Relaxed crystal structures

Ta3SiTe6 (Pnma), relaxed in r2SCAN+rVV10:
{"group": "Pnma", "cell": {"a": 6.366, "b": 14.222, "c": 11.506}, "sites": [["Ta", "4c", 0.0303, 0.25, 0.188], ["Ta", "4c", 0.3056, 0.25, 0.5316], ["Ta", "4c", 0.3339, 0.25, 0.8358], ["Si", "4c", 0.4252, 0.25, 0.0751], ["Te", "8d", 0.1476, 0.1223, 0.998], ["Te", "8d", 0.153, 0.1171, 0.6816], ["Te", "8d", 0.2018, 0.1185, 0.3437]]}

LiCu2TaTe4 (P-42m), relaxed in r2SCAN+rVV10:
{"group": "P-42m", "cell": {"a": 5.881, "c": 6.483}, "sites": [["Ta", "1a", 0, 0, 0], ["Cu", "2e", 0.5, 0, 0], ["Li", "1c", 0, 0, 0.5], ["Te", "4n", 0.2585, 0.2585, 0.2375]]}

CuZnTaTe4 (I222), relaxed in r2SCAN+rVV10:
{"group": "I222", "cell": {"a": 5.818, "b": 6.015, "c": 12.053}, "sites": [["Ta", "2a", 0, 0, 0], ["Cu", "2b", 0.5, 0, 0], ["Zn", "2d", 0, 0.5, 0], ["Te", "8k", 0.2558, 0.2458, 0.1318]]}

K3TaTe4 (I-43m), relaxed in r2SCAN+rVV10:
{"group": "I-43m", "cell": {"a": 8.459}, "sites": [["Ta", "2a", 0, 0, 0], ["K", "6b", 0, 0.5, 0.5], ["Te", "8c", 0.1792, 0.1792, 0.1792]]}

Cs3TaTe4 (Pnma), relaxed in r2SCAN+rVV10:
{"group": "Pnma", "cell": {"a": 10.857, "b": 12.475, "c": 10.824}, "sites": [["Cs", "4c", 0.1387, 0.25, 0.1017], ["Cs", "8d", 0.0449, 0.5402, 0.2953], ["Ta", "4c", 0.2165, 0.25, 0.5235], ["Te", "4c", 0.2038, 0.25, 0.7632], ["Te", "4c", 0.4933, 0.25, 0.0683], ["Te", "8d", 0.1686, 0.5771, 0.9536]]}

Cu3TaTe4 (Fmm2), relaxed in r2SCAN+rVV10:
{"group": "Fmm2", "cell": {"a": 8.265, "b": 8.323, "c": 12.011}, "sites": [["Ta", "4a", 0, 0, 0], ["Cu", "8b", 0.25, 0.25, 0.0009], ["Cu", "4a", 0, 0, 0.2355], ["Te", "8d", 0.2641, 0, 0.1284], ["Te", "8c", 0, 0.2527, 0.8706]]}

Cu3TaTe4 (P3m1), relaxed in r2SCAN+rVV10:
{"group": "P3m1", "cell": {"a": 3.881, "c": 14.515}, "sites": [["Ta", "1a", 0, 0, 0], ["Te", "1b", "1/3", "2/3", 0.1178], ["Cu", "1b", "1/3", "2/3", 0.2909], ["Te", "1c", "2/3", "1/3", 0.377], ["Cu", "1a", 0, 0, 0.4753], ["Cu", "1c", "2/3", "1/3", 0.5626], ["Te", "1a", 0, 0, 0.6492], ["Te", "1c", "2/3", "1/3", 0.8823]]}
